Relaxed structures: Fm-3m TaC(100) on R-3m HgIn(11-20)

8 cells of TaC(100) on 3 of HgIn(11-20), with [011] along [1-100]; the film is strained by +3.0% and +0.9% in the plane and −0.3% along its normal. The learned potential PET-MAD placed the film on the substrate, for up to three pairs of terminations. DFT then relaxed up to 6 Å on each side of the interface, with the rest of the substrate held and the rest of the film rigid, and the same atoms of each slab alone.

The interface (48 C, 21 Hg, 21 In and 48 Ta atoms), relaxed in r2SCAN+rVV10:
138
Lattice="-2.7966 5.7083 0 -11.6517 -5.7083 0 0 0 38.4" pbc="T T F"
Hg -11.654 -5.699 6.96
Hg -9.635 0.009 6.96
Hg -4.819 0.009 6.96
In -10.635 -2.848 7.121
In -5.819 -2.848 7.121
In -3.8 2.861 7.121
Hg -13.044 -2.845 8.83
Hg -8.228 -2.845 8.83
Hg -6.208 2.863 8.83
In -12.038 0.009 8.868
In -7.222 0.009 8.868
In -2.406 0.009 8.868
Hg -11.651 -5.706 10.65
In -10.637 -2.854 10.656
Hg -9.631 0.002 10.65
Hg -4.815 0.002 10.65
In -8.617 2.854 10.656
In -3.801 2.854 10.656
Hg -8.234 -2.854 12.412
In -12.04 0 12.412
In -7.224 0 12.412
In -2.408 0 12.412
Hg -6.214 2.854 12.412
Hg -1.398 2.854 12.412
Hg -9.629 0.428 14.193
Hg -2.763 5.427 14.217
In -10.568 -3.212 14.305
Hg -4.922 -0.093 14.487
In -4.626 3.332 14.824
In -7.58 2.349 14.988
In -7.487 -1.807 15.078
Hg -2.323 1.483 15.072
In -11.862 -0.814 15.594
Hg -8.721 -4.099 17.238
In -2.737 -0.544 17.291
Hg -9.047 -0.995 17.418
Hg -14.22 0.073 17.378
Hg -5.748 -0.929 17.529
Hg -5.66 1.992 17.485
In -2.78 2.834 17.681
In -11.364 -2.762 17.892
In -8.723 1.84 17.884
C -10.768 -2.739 20.251
C -7.859 -1.31 20.281
C -12.177 0.117 20.259
C -4.951 0.131 20.298
C -9.27 1.541 20.261
C -2.042 1.541 20.283
C -6.355 2.987 20.3
C -3.45 4.408 20.286
Ta -11.571 -4.887 20.412
Ta -8.605 -3.483 20.405
Ta -12.988 -1.996 20.422
Ta -5.703 -1.971 20.425
Ta -9.99 -0.616 20.405
Ta -2.803 -0.596 20.416
Ta -7.063 0.855 20.429
Ta -4.218 2.248 20.415
C -11.541 -4.873 22.509
C -8.626 -3.454 22.497
Ta -10.792 -2.737 22.518
C -12.941 -2.019 22.518
C -5.71 -2.019 22.523
Ta -7.859 -1.306 22.543
C -10.018 -0.597 22.498
C -2.797 -0.588 22.521
Ta -12.177 0.111 22.536
C -7.108 0.84 22.514
Ta -9.258 1.559 22.527
Ta -2.054 1.555 22.543
C -4.2 2.264 22.518
Ta -3.44 4.409 22.549
Ta -4.953 0.111 22.564
Ta -6.35 2.984 22.559
Ta -11.535 -4.869 24.716
Ta -8.624 -3.449 24.705
C -10.779 -2.732 24.747
Ta -12.933 -2.013 24.718
Ta -5.716 -2.015 24.724
Ta -10.023 -0.599 24.708
Ta -2.801 -0.591 24.727
Ta -7.111 0.834 24.721
Ta -4.197 2.262 24.727
C -7.867 -1.308 24.757
C -12.177 0.119 24.754
C -4.957 0.127 24.768
C -9.268 1.548 24.75
C -2.039 1.549 24.758
C -6.352 2.975 24.766
C -3.442 4.407 24.762
C -11.538 -4.873 26.96
C -8.625 -3.445 26.96
Ta -10.78 -2.732 26.96
C -12.936 -2.018 26.96
C -5.712 -2.018 26.96
Ta -7.867 -1.305 26.96
C -10.023 -0.591 26.96
C -2.799 -0.591 26.96
Ta -12.179 0.122 26.96
Ta -4.955 0.122 26.96
C -7.11 0.836 26.96
Ta -9.266 1.549 26.96
Ta -2.042 1.549 26.96
C -4.197 2.263 26.96
Ta -6.353 2.976 26.96
Ta -3.44 4.404 26.96
Ta -11.537 -4.874 29.124
Ta -8.625 -3.447 29.124
Ta -12.936 -2.019 29.124
Ta -5.712 -2.019 29.124
Ta -10.023 -0.592 29.124
Ta -2.799 -0.592 29.124
Ta -7.11 0.835 29.124
Ta -4.197 2.262 29.124
C -10.781 -2.732 29.196
C -7.868 -1.305 29.196
C -12.179 0.122 29.196
C -4.955 0.122 29.196
C -9.266 1.549 29.196
C -2.042 1.549 29.196
C -6.353 2.976 29.196
C -3.44 4.403 29.196
Ta -10.777 -2.729 31.244
Ta -7.864 -1.302 31.244
Ta -12.176 0.125 31.244
Ta -4.952 0.125 31.244
Ta -9.263 1.552 31.244
Ta -2.038 1.552 31.244
Ta -6.35 2.98 31.244
Ta -3.437 4.407 31.244
C -11.535 -4.872 31.453
C -8.622 -3.445 31.453
C -12.933 -2.018 31.453
C -5.709 -2.018 31.453
C -10.02 -0.591 31.453
C -2.796 -0.591 31.453
C -7.107 0.836 31.453
C -4.194 2.263 31.453

The strained slab of Fm-3m TaC(100) alone (48 C and 48 Ta atoms), relaxed in r2SCAN+rVV10:
96
Lattice="-2.7966 5.7083 0 -11.6517 -5.7083 0 0 0 25.6" pbc="T T F"
C -10.796 -2.745 7.2
C -7.883 -1.318 7.2
C -12.194 0.109 7.2
C -4.97 0.109 7.2
C -9.281 1.536 7.2
C -2.057 1.536 7.2
C -6.368 2.963 7.2
C -3.455 4.39 7.2
Ta -11.553 -4.886 7.39
Ta -8.64 -3.459 7.39
Ta -12.951 -2.032 7.39
Ta -5.727 -2.032 7.39
Ta -10.039 -0.605 7.39
Ta -2.814 -0.605 7.39
Ta -7.125 0.823 7.39
Ta -4.213 2.25 7.39
C -11.553 -4.886 9.449
C -8.64 -3.459 9.449
C -12.952 -2.032 9.449
C -5.728 -2.032 9.449
C -10.039 -0.605 9.449
C -2.815 -0.605 9.449
C -7.126 0.822 9.449
C -4.213 2.249 9.449
Ta -10.796 -2.745 9.499
Ta -7.883 -1.318 9.499
Ta -12.194 0.109 9.499
Ta -4.97 0.109 9.499
Ta -9.281 1.536 9.499
Ta -2.057 1.536 9.499
Ta -6.369 2.963 9.499
Ta -3.455 4.39 9.499
Ta -11.553 -4.886 11.657
Ta -8.64 -3.458 11.657
C -10.796 -2.745 11.703
Ta -12.952 -2.031 11.657
Ta -5.728 -2.031 11.657
C -7.883 -1.318 11.703
Ta -10.039 -0.604 11.657
Ta -2.815 -0.604 11.657
C -12.194 0.11 11.703
C -4.97 0.11 11.703
Ta -7.126 0.823 11.657
C -9.282 1.537 11.703
C -2.058 1.537 11.703
Ta -4.213 2.25 11.657
C -6.369 2.964 11.703
C -3.456 4.391 11.703
C -11.553 -4.886 13.904
C -8.64 -3.459 13.904
Ta -10.796 -2.745 13.904
C -12.951 -2.032 13.904
C -5.727 -2.032 13.904
Ta -7.883 -1.318 13.904
C -10.038 -0.604 13.904
C -2.814 -0.604 13.904
Ta -12.194 0.109 13.904
Ta -4.97 0.109 13.904
C -7.125 0.823 13.904
Ta -9.281 1.536 13.904
Ta -2.057 1.536 13.904
C -4.213 2.25 13.904
Ta -6.368 2.963 13.904
Ta -3.455 4.39 13.904
Ta -11.553 -4.887 16.067
Ta -8.64 -3.46 16.067
C -10.796 -2.745 16.139
Ta -12.951 -2.033 16.067
Ta -5.727 -2.033 16.067
C -7.883 -1.318 16.139
Ta -10.038 -0.606 16.067
Ta -2.814 -0.606 16.067
C -12.194 0.109 16.139
C -4.97 0.109 16.139
Ta -7.125 0.822 16.067
C -9.281 1.536 16.139
C -2.057 1.536 16.139
Ta -4.212 2.249 16.067
C -6.368 2.963 16.139
C -3.455 4.39 16.139
Ta -10.793 -2.742 18.187
Ta -7.88 -1.315 18.187
Ta -12.191 0.112 18.187
Ta -4.967 0.112 18.187
Ta -9.278 1.539 18.187
Ta -2.054 1.539 18.187
Ta -6.365 2.966 18.187
Ta -3.452 4.393 18.187
C -11.55 -4.885 18.396
C -8.637 -3.458 18.396
C -12.948 -2.031 18.396
C -5.724 -2.031 18.396
C -10.036 -0.604 18.396
C -2.811 -0.604 18.396
C -7.123 0.823 18.396
C -4.21 2.25 18.396
